Relaxed structures from a DFT study of Si on Al's site at the threading edge (a-type) dislocation in AlN (P63mc)

They can include metastable forms and reference structures, such as a clean host or a free molecule. Learned potentials proposed many of the starting structures, and made any amorphous part.

The defect in the dipole's cell (Al339N340Si, charge -2, net moment 1 μB), relaxed in r2SCAN:
680
Lattice="26.4386 0 -0.0002 1.6211 26.9622 -0.0001 0 0 9.9566" pbc="T T T"
Al 24.275 21.586 0.008
N 23.587 18.892 1.7
N 8.988 9.049 1.821
N 22.192 16.248 1.834
N 25.113 16.384 1.85
N 20.85 19.06 1.815
N 26.403 19.306 1.841
N 24.357 21.857 1.849
N 22.179 0.128 1.895
N 18.907 0.159 1.894
N 25.5 0.264 1.894
N 2.383 0.436 1.893
N 15.578 0.361 1.892
N 5.695 0.606 1.894
N 12.259 0.569 1.894
N 8.976 0.672 1.896
N 20.564 2.804 1.892
N 23.796 2.821 1.894
N 0.637 2.939 1.895
N 17.323 2.884 1.894
N 3.954 3.109 1.896
N 14.018 3.07 1.896
N 7.313 3.311 1.899
N 10.662 3.295 1.898
N 19.01 5.509 1.892
N 22.182 5.474 1.89
N 25.367 5.519 1.892
N 2.157 5.647 1.897
N 15.808 5.624 1.897
N 12.523 5.843 1.905
N 5.457 5.862 1.906
N 8.988 6.243 1.932
N 20.661 8.188 1.883
N 23.72 8.186 1.882
N 17.622 8.277 1.884
N 26.773 8.274 1.883
N 3.338 8.455 1.88
N 14.633 8.45 1.881
N 6.214 8.742 1.857
N 11.759 8.731 1.858
N 22.195 10.892 1.873
N 25.178 10.944 1.873
N 19.216 10.957 1.875
N 1.691 11.109 1.875
N 16.276 11.125 1.878
N 4.596 11.357 1.871
N 13.376 11.359 1.873
N 7.492 11.605 1.858
N 10.485 11.604 1.859
N 20.721 13.624 1.862
N 23.674 13.609 1.86
N 17.803 13.801 1.873
N 26.606 13.764 1.866
N 3.072 14.005 1.872
N 14.899 14.025 1.876
N 5.997 14.217 1.869
N 11.978 14.224 1.871
N 8.988 14.291 1.869
N 19.309 16.454 1.861
N 1.558 16.661 1.866
N 16.414 16.7 1.873
N 4.494 16.86 1.87
N 13.478 16.879 1.875
N 7.482 16.965 1.873
N 10.491 16.971 1.875
N 18.004 19.362 1.862
N 2.915 19.496 1.864
N 15.044 19.536 1.874
N 5.932 19.62 1.875
N 12.029 19.639 1.878
N 8.982 19.668 1.878
N 20.006 21.911 1.861
N 16.827 22.132 1.879
N 27.515 22.056 1.873
N 4.243 22.218 1.88
N 7.4 22.313 1.883
N 10.545 22.331 1.884
N 13.684 22.268 1.883
N 22.137 24.356 1.896
N 18.731 24.618 1.887
N 25.573 24.552 1.891
N 2.459 24.735 1.887
N 15.428 24.831 1.888
N 5.732 24.893 1.888
N 8.968 24.977 1.89
N 12.187 24.957 1.889
Al 22.238 18.008 2.426
Al 25.05 18.188 2.43
Al 25.938 21.068 2.432
Al 23.953 23.524 2.44
Al 22.179 1.931 2.47
Al 18.936 1.967 2.469
Al 25.456 2.047 2.473
Al 2.325 2.219 2.474
Al 15.638 2.154 2.471
Al 5.659 2.402 2.474
Al 12.307 2.368 2.473
Al 8.983 2.481 2.474
Al 20.589 4.6 2.474
Al 23.781 4.616 2.475
Al 0.567 4.725 2.478
Al 17.388 4.682 2.475
Al 3.842 4.891 2.481
Al 14.129 4.858 2.479
Al 7.208 5.096 2.5
Al 10.775 5.081 2.5
Al 19.113 7.306 2.479
Al 22.19 7.27 2.478
Al 25.274 7.315 2.479
Al 1.904 7.436 2.483
Al 16.061 7.418 2.482
Al 4.905 7.623 2.485
Al 13.068 7.608 2.485
Al 7.729 7.926 2.493
Al 10.239 7.916 2.492
Al 20.69 9.982 2.477
Al 23.701 9.981 2.476
Al 17.698 10.075 2.479
Al 26.702 10.072 2.478
Al 3.222 10.252 2.478
Al 14.749 10.251 2.479
Al 6.123 10.515 2.475
Al 11.849 10.508 2.476
Al 8.987 10.746 2.474
Al 19.223 12.746 2.474
Al 22.197 12.679 2.47
Al 25.178 12.734 2.471
Al 1.681 12.907 2.473
Al 16.29 12.926 2.476
Al 4.591 13.146 2.475
Al 13.381 13.15 2.476
Al 7.506 13.355 2.478
Al 10.468 13.355 2.479
Al 20.716 15.399 2.469
Al 23.686 15.388 2.462
Al 17.802 15.596 2.472
Al 26.614 15.557 2.47
Al 3.073 15.803 2.471
Al 14.898 15.822 2.475
Al 6.007 15.993 2.476
Al 11.963 16 2.478
Al 8.985 16.062 2.478
Al 19.359 18.237 2.461
Al 1.478 18.466 2.46
Al 16.478 18.5 2.469
Al 4.444 18.648 2.47
Al 7.463 18.747 2.474
Al 13.512 18.667 2.474
Al 10.497 18.753 2.475
Al 21.281 20.703 2.507
Al 18.329 21.135 2.458
Al 2.688 21.275 2.458
Al 15.218 21.319 2.466
Al 5.837 21.403 2.467
Al 12.098 21.425 2.47
Al 8.972 21.454 2.471
Al 20.364 23.674 2.454
Al 27.275 23.817 2.455
Al 17.028 23.909 2.461
Al 4.123 23.996 2.464
Al 7.362 24.1 2.468
Al 10.57 24.12 2.469
Al 13.779 24.055 2.466
Al 22.169 26.19 2.46
Al 25.49 26.319 2.466
Al 18.825 26.406 2.464
Al 2.375 26.51 2.469
Al 15.501 26.62 2.467
Al 5.687 26.679 2.469
Al 8.965 26.772 2.47
Al 12.219 26.753 2.469
N 7.699 7.835 4.344
N 10.271 7.828 4.344
N 8.988 10.716 4.331
N 20.711 15.38 4.349
N 23.692 15.358 4.343
N 22.23 17.994 4.283
N 19.343 18.207 4.337
N 25.075 18.157 4.3
N 1.503 18.436 4.349
N 21.306 20.744 4.31
N 26.047 21.064 4.341
N 18.931 1.995 4.383
N 22.182 1.962 4.383
N 25.46 2.079 4.382
N 15.632 2.185 4.383
N 2.33 2.254 4.384
N 5.666 2.433 4.389
N 12.301 2.397 4.388
N 8.984 2.506 4.389
N 20.589 4.615 4.38
N 23.782 4.634 4.38
N 0.566 4.746 4.381
N 17.389 4.698 4.381
N 3.84 4.915 4.386
N 14.13 4.879 4.386
N 7.226 5.13 4.394
N 10.756 5.116 4.393
N 19.117 7.303 4.372
N 22.19 7.27 4.372
N 25.271 7.314 4.372
N 1.891 7.429 4.37
N 16.074 7.409 4.371
N 4.875 7.599 4.364
N 13.098 7.583 4.365
N 20.686 9.969 4.366
N 23.703 9.967 4.365
N 17.692 10.057 4.368
N 26.707 10.055 4.366
N 3.228 10.231 4.365
N 14.743 10.229 4.368
N 6.129 10.485 4.355
N 11.845 10.478 4.357
N 19.211 12.726 4.361
N 22.195 12.658 4.357
N 25.188 12.71 4.357
N 1.697 12.883 4.362
N 16.273 12.899 4.365
N 4.609 13.12 4.361
N 13.366 13.125 4.364
N 7.516 13.333 4.353
N 10.46 13.333 4.354
N 26.626 15.533 4.354
N 17.784 15.567 4.358
N 3.093 15.775 4.359
N 14.882 15.798 4.365
N 6.021 15.974 4.36
N 8.987 16.047 4.361
N 11.953 15.982 4.363
N 16.467 18.478 4.361
N 4.46 18.633 4.362
N 7.47 18.739 4.366
N 10.496 18.745 4.367
N 13.505 18.653 4.366
N 18.315 21.139 4.366
N 2.716 21.278 4.366
N 15.212 21.32 4.373
N 5.848 21.408 4.372
N 12.097 21.427 4.374
N 8.977 21.458 4.373
N 23.91 23.593 4.371
N 20.352 23.707 4.374
N 17.022 23.932 4.377
N 27.288 23.861 4.376
N 4.134 24.023 4.377
N 7.369 24.118 4.378
N 10.572 24.135 4.378
N 13.777 24.072 4.378
N 22.163 26.233 4.385
N 18.816 26.444 4.379
N 25.489 26.357 4.382
N 2.384 26.552 4.381
N 5.696 26.711 4.382
N 15.494 26.65 4.381
N 8.969 26.796 4.383
N 12.217 26.776 4.382
Al 12.538 5.849 4.94
Al 5.439 5.869 4.941
Al 8.983 6.297 4.861
Al 8.987 8.991 4.944
Al 20.892 19.063 4.924
Al 26.374 19.298 4.941
Al 20.039 21.898 4.928
Al 22.171 24.367 4.945
Al 22.186 0.138 4.954
Al 18.915 0.172 4.952
Al 25.49 0.274 4.96
Al 15.584 0.382 4.956
Al 2.376 0.458 4.961
Al 5.692 0.625 4.959
Al 12.262 0.588 4.957
Al 8.976 0.687 4.958
Al 20.568 2.812 4.958
Al 23.798 2.833 4.959
Al 17.328 2.898 4.957
Al 0.631 2.956 4.96
Al 3.948 3.132 4.959
Al 14.022 3.09 4.957
Al 7.311 3.333 4.953
Al 10.663 3.318 4.952
Al 19.017 5.513 4.96
Al 22.184 5.48 4.961
Al 25.362 5.528 4.96
Al 15.821 5.63 4.956
Al 2.143 5.657 4.957
Al 20.664 8.185 4.964
Al 23.72 8.185 4.964
Al 17.628 8.269 4.965
Al 26.768 8.272 4.964
Al 3.328 8.444 4.966
Al 14.641 8.434 4.966
Al 6.216 8.708 4.957
Al 11.756 8.697 4.957
Al 19.215 10.949 4.966
Al 22.196 10.888 4.964
Al 25.182 10.94 4.964
Al 1.696 11.1 4.965
Al 16.27 11.109 4.966
Al 4.604 11.338 4.963
Al 13.367 11.337 4.965
Al 7.5 11.578 4.963
Al 10.474 11.576 4.963
Al 20.724 13.624 4.964
Al 23.68 13.611 4.96
Al 17.797 13.786 4.963
Al 26.609 13.764 4.962
Al 3.08 13.991 4.961
Al 14.888 14.005 4.964
Al 6.005 14.201 4.964
Al 11.965 14.205 4.966
Al 8.986 14.278 4.964
Al 22.216 16.289 4.954
Al 19.313 16.445 4.955
Al 25.099 16.42 4.952
Al 1.555 16.654 4.955
Al 16.413 16.682 4.961
Al 4.493 16.849 4.962
Al 13.472 16.864 4.966
Al 7.48 16.957 4.965
Al 10.487 16.961 4.966
Al 23.587 19.07 4.959
Al 18.028 19.346 4.956
Al 2.897 19.491 4.96
Al 15.054 19.524 4.964
Al 5.923 19.617 4.964
Al 12.031 19.633 4.966
Al 8.978 19.666 4.966
Al 24.347 21.776 4.989
Al 16.842 22.133 4.956
Al 27.499 22.065 4.956
Al 4.229 22.225 4.96
Al 7.393 22.32 4.962
Al 10.545 22.336 4.963
Al 13.691 22.272 4.962
Al 25.543 24.533 4.966
Al 18.751 24.635 4.951
Al 2.441 24.752 4.959
Al 15.438 24.846 4.957
Al 5.723 24.909 4.96
Al 8.966 24.99 4.96
Al 12.19 24.969 4.96
N 6.214 8.742 6.835
N 11.759 8.731 6.836
N 8.988 9.049 6.8
N 4.595 11.357 6.849
N 7.491 11.605 6.836
N 10.485 11.604 6.837
N 20.723 13.63 6.844
N 23.674 13.618 6.839
N 26.601 13.774 6.846
N 3.071 14.006 6.849
N 5.996 14.217 6.847
N 11.977 14.224 6.85
N 8.988 14.291 6.847
N 22.196 16.279 6.825
N 25.103 16.423 6.831
N 19.304 16.451 6.836
N 1.558 16.663 6.841
N 4.493 16.859 6.848
N 20.833 19.043 6.789
N 23.563 19.036 6.763
N 26.406 19.308 6.821
N 18 19.361 6.845
N 2.916 19.497 6.845
N 20.015 21.907 6.826
N 24.406 21.902 6.809
N 27.526 22.06 6.846
N 22.179 0.131 6.873
N 18.908 0.159 6.872
N 25.501 0.268 6.873
N 2.384 0.438 6.871
N 15.578 0.361 6.87
N 5.696 0.606 6.873
N 12.259 0.569 6.872
N 8.977 0.672 6.874
N 20.564 2.804 6.87
N 23.796 2.822 6.872
N 0.637 2.94 6.873
N 17.324 2.884 6.873
N 3.954 3.11 6.874
N 14.018 3.07 6.874
N 7.313 3.311 6.877
N 10.662 3.295 6.877
N 19.01 5.509 6.87
N 22.182 5.475 6.869
N 25.367 5.52 6.871
N 2.157 5.648 6.876
N 15.808 5.624 6.875
N 12.523 5.843 6.883
N 5.457 5.862 6.884
N 8.988 6.243 6.91
N 20.661 8.189 6.861
N 23.72 8.187 6.861
N 17.622 8.277 6.862
N 26.773 8.276 6.861
N 14.633 8.45 6.859
N 3.337 8.456 6.858
N 22.195 10.895 6.852
N 25.177 10.947 6.852
N 19.217 10.959 6.854
N 1.689 11.113 6.854
N 16.276 11.125 6.856
N 13.376 11.359 6.851
N 17.803 13.8 6.85
N 14.899 14.024 6.854
N 16.413 16.699 6.851
N 13.477 16.879 6.853
N 7.482 16.965 6.852
N 10.491 16.971 6.853
N 15.042 19.536 6.853
N 5.933 19.62 6.853
N 12.028 19.639 6.856
N 8.982 19.668 6.856
N 16.831 22.13 6.855
N 4.246 22.218 6.857
N 7.4 22.313 6.861
N 10.545 22.331 6.862
N 13.685 22.268 6.861
N 22.14 24.357 6.874
N 18.733 24.616 6.865
N 25.579 24.567 6.875
N 2.461 24.738 6.865
N 15.429 24.83 6.866
N 5.733 24.893 6.866
N 8.968 24.977 6.868
N 12.188 24.956 6.868
Al 22.179 1.933 7.449
Al 18.936 1.967 7.448
Al 15.639 2.153 7.45
Al 22.199 12.684 7.449
Al 25.176 12.739 7.449
Al 20.72 15.41 7.443
Al 23.687 15.401 7.437
Al 17.801 15.594 7.45
Al 26.604 15.574 7.441
Al 3.071 15.804 7.448
Al 22.252 18.049 7.414
Al 19.353 18.231 7.443
Al 25.018 18.238 7.414
Al 1.477 18.464 7.436
Al 16.475 18.5 7.448
Al 4.445 18.647 7.449
Al 18.337 21.135 7.437
Al 25.954 21.074 7.416
Al 2.692 21.276 7.439
Al 15.22 21.32 7.443
Al 5.838 21.403 7.446
Al 12.098 21.425 7.448
Al 8.973 21.454 7.449
Al 23.956 23.534 7.449
Al 20.366 23.667 7.433
Al 27.278 23.819 7.436
Al 17.029 23.908 7.439
Al 4.124 23.997 7.443
Al 7.362 24.1 7.447
Al 10.57 24.12 7.447
Al 13.78 24.055 7.445
Al 22.169 26.191 7.441
Al 18.825 26.404 7.442
Al 2.376 26.512 7.448
Al 15.501 26.62 7.445
Al 5.687 26.679 7.448
Al 8.965 26.772 7.448
Al 12.219 26.753 7.447
Al 25.457 2.05 7.453
Al 2.325 2.22 7.453
Al 5.659 2.402 7.453
Al 12.308 2.368 7.451
Al 8.983 2.481 7.452
Al 20.589 4.601 7.453
Al 23.781 4.617 7.454
Al 0.568 4.726 7.456
Al 17.389 4.682 7.454
Al 3.842 4.891 7.459
Al 14.129 4.857 7.457
Al 7.208 5.097 7.478
Al 10.775 5.081 7.478
Al 19.113 7.306 7.457
Al 22.19 7.271 7.456
Al 25.274 7.316 7.458
Al 1.903 7.437 7.461
Al 16.062 7.419 7.46
Al 4.904 7.624 7.464
Al 13.068 7.608 7.463
Al 7.729 7.926 7.471
Al 10.239 7.916 7.47
Al 20.69 9.984 7.455
Al 23.701 9.983 7.455
Al 17.699 10.076 7.457
Al 26.701 10.074 7.456
Al 3.22 10.254 7.456
Al 14.749 10.251 7.457
Al 6.123 10.515 7.454
Al 11.849 10.508 7.454
Al 8.987 10.746 7.453
Al 19.224 12.75 7.453
Al 1.677 12.913 7.451
Al 16.29 12.925 7.454
Al 4.59 13.146 7.453
Al 13.381 13.15 7.455
Al 7.506 13.355 7.457
Al 10.467 13.355 7.457
Al 14.898 15.822 7.453
Al 6.007 15.993 7.454
Al 11.963 16 7.456
Al 8.985 16.062 7.456
Al 7.463 18.747 7.453
Al 13.511 18.667 7.453
Al 10.497 18.753 7.454
Al 21.287 20.686 7.474
Al 25.492 26.326 7.453
N 25.271 7.314 9.35
N 1.891 7.429 9.348
N 16.075 7.409 9.349
N 4.874 7.599 9.342
N 13.098 7.583 9.343
N 7.699 7.835 9.322
N 10.271 7.828 9.322
N 20.687 9.97 9.344
N 23.703 9.969 9.343
N 17.694 10.06 9.346
N 26.707 10.056 9.344
N 3.228 10.231 9.343
N 14.744 10.229 9.346
N 6.129 10.485 9.333
N 11.845 10.479 9.335
N 8.988 10.716 9.309
N 19.216 12.733 9.339
N 22.196 12.661 9.335
N 25.187 12.712 9.335
N 1.697 12.884 9.339
N 16.275 12.9 9.344
N 4.609 13.12 9.339
N 13.366 13.125 9.342
N 7.516 13.332 9.331
N 10.46 13.333 9.332
N 20.725 15.401 9.323
N 23.693 15.362 9.316
N 26.626 15.536 9.327
N 17.79 15.57 9.337
N 3.092 15.775 9.337
N 14.884 15.798 9.343
N 6.021 15.974 9.338
N 8.988 16.047 9.339
N 11.954 15.982 9.341
N 22.31 18.06 9.305
N 19.372 18.21 9.321
N 25.043 18.165 9.315
N 1.496 18.43 9.326
N 16.475 18.477 9.34
N 4.458 18.632 9.34
N 7.47 18.739 9.344
N 10.497 18.745 9.346
N 13.508 18.653 9.345
N 21.239 20.77 9.265
N 18.295 21.144 9.346
N 26.073 21.065 9.315
N 2.721 21.278 9.347
N 15.206 21.32 9.35
N 18.931 1.994 9.361
N 22.182 1.958 9.362
N 25.458 2.074 9.362
N 15.632 2.186 9.361
N 2.33 2.253 9.362
N 5.666 2.433 9.367
N 12.301 2.398 9.366
N 8.984 2.506 9.367
N 20.59 4.615 9.358
N 23.782 4.632 9.358
N 0.565 4.744 9.36
N 17.39 4.698 9.36
N 3.84 4.915 9.365
N 14.13 4.88 9.364
N 7.226 5.13 9.372
N 10.756 5.117 9.371
N 19.117 7.303 9.35
N 22.19 7.27 9.35
N 5.85 21.408 9.35
N 12.096 21.427 9.352
N 8.977 21.458 9.351
N 23.891 23.54 9.366
N 20.339 23.713 9.353
N 17.018 23.934 9.355
N 27.29 23.859 9.354
N 4.135 24.023 9.355
N 7.369 24.118 9.356
N 10.572 24.135 9.356
N 13.776 24.072 9.356
N 22.163 26.225 9.364
N 25.483 26.341 9.367
N 18.814 26.447 9.357
N 2.384 26.551 9.36
N 5.696 26.711 9.361
N 15.493 26.652 9.359
N 8.969 26.796 9.361
N 12.217 26.776 9.36
Al 8.984 6.297 9.839
Al 22.185 0.132 9.933
Al 18.916 0.169 9.93
Al 25.485 0.265 9.938
Al 15.583 0.383 9.934
Al 2.375 0.458 9.939
Al 5.692 0.625 9.938
Al 12.261 0.588 9.936
Al 8.976 0.687 9.936
Al 20.569 2.811 9.937
Al 23.797 2.831 9.938
Al 17.328 2.898 9.935
Al 0.63 2.953 9.939
Al 3.947 3.131 9.937
Al 14.022 3.09 9.935
Al 7.311 3.333 9.931
Al 10.662 3.319 9.93
Al 19.018 5.513 9.938
Al 22.184 5.479 9.939
Al 25.362 5.528 9.938
Al 15.822 5.631 9.934
Al 2.143 5.656 9.935
Al 12.538 5.849 9.918
Al 5.439 5.869 9.919
Al 20.664 8.186 9.942
Al 23.72 8.186 9.942
Al 17.629 8.27 9.943
Al 26.768 8.272 9.942
Al 3.328 8.444 9.944
Al 14.642 8.435 9.944
Al 6.216 8.708 9.936
Al 11.756 8.697 9.936
Al 8.987 8.991 9.922
Al 22.196 10.891 9.942
Al 25.182 10.941 9.942
Al 19.217 10.953 9.943
Al 1.696 11.101 9.942
Al 16.271 11.11 9.944
Al 4.604 11.338 9.942
Al 13.367 11.337 9.943
Al 7.501 11.578 9.941
Al 10.474 11.576 9.941
Al 20.729 13.636 9.939
Al 23.679 13.614 9.938
Al 17.798 13.788 9.942
Al 26.61 13.765 9.938
Al 3.081 13.991 9.94
Al 14.889 14.005 9.943
Al 6.006 14.201 9.942
Al 11.965 14.205 9.944
Al 8.986 14.278 9.943
Al 22.232 16.307 9.933
Al 19.319 16.449 9.938
Al 25.1 16.407 9.937
Al 1.555 16.651 9.935
Al 16.416 16.682 9.94
Al 4.493 16.848 9.941
Al 13.474 16.863 9.944
Al 7.48 16.956 9.943
Al 10.487 16.961 9.944
Al 20.912 19.1 9.906
Al 18.038 19.348 9.93
Al 26.379 19.31 9.918
Al 2.894 19.489 9.935
Al 15.058 19.523 9.942
Al 5.922 19.616 9.942
Al 12.032 19.633 9.944
Al 8.978 19.665 9.944
Al 20.009 21.91 9.907
Al 16.83 22.136 9.935
Al 27.499 22.065 9.934
Al 4.231 22.225 9.939
Al 7.394 22.32 9.941
Al 10.545 22.336 9.941
Al 13.688 22.272 9.94
Al 22.17 24.349 9.922
Al 25.526 24.495 9.938
Al 18.745 24.64 9.929
Al 2.44 24.751 9.937
Al 15.436 24.848 9.936
Al 5.723 24.909 9.938
Al 8.966 24.99 9.939
Al 12.189 24.969 9.938
Si 23.643 19.118 9.952
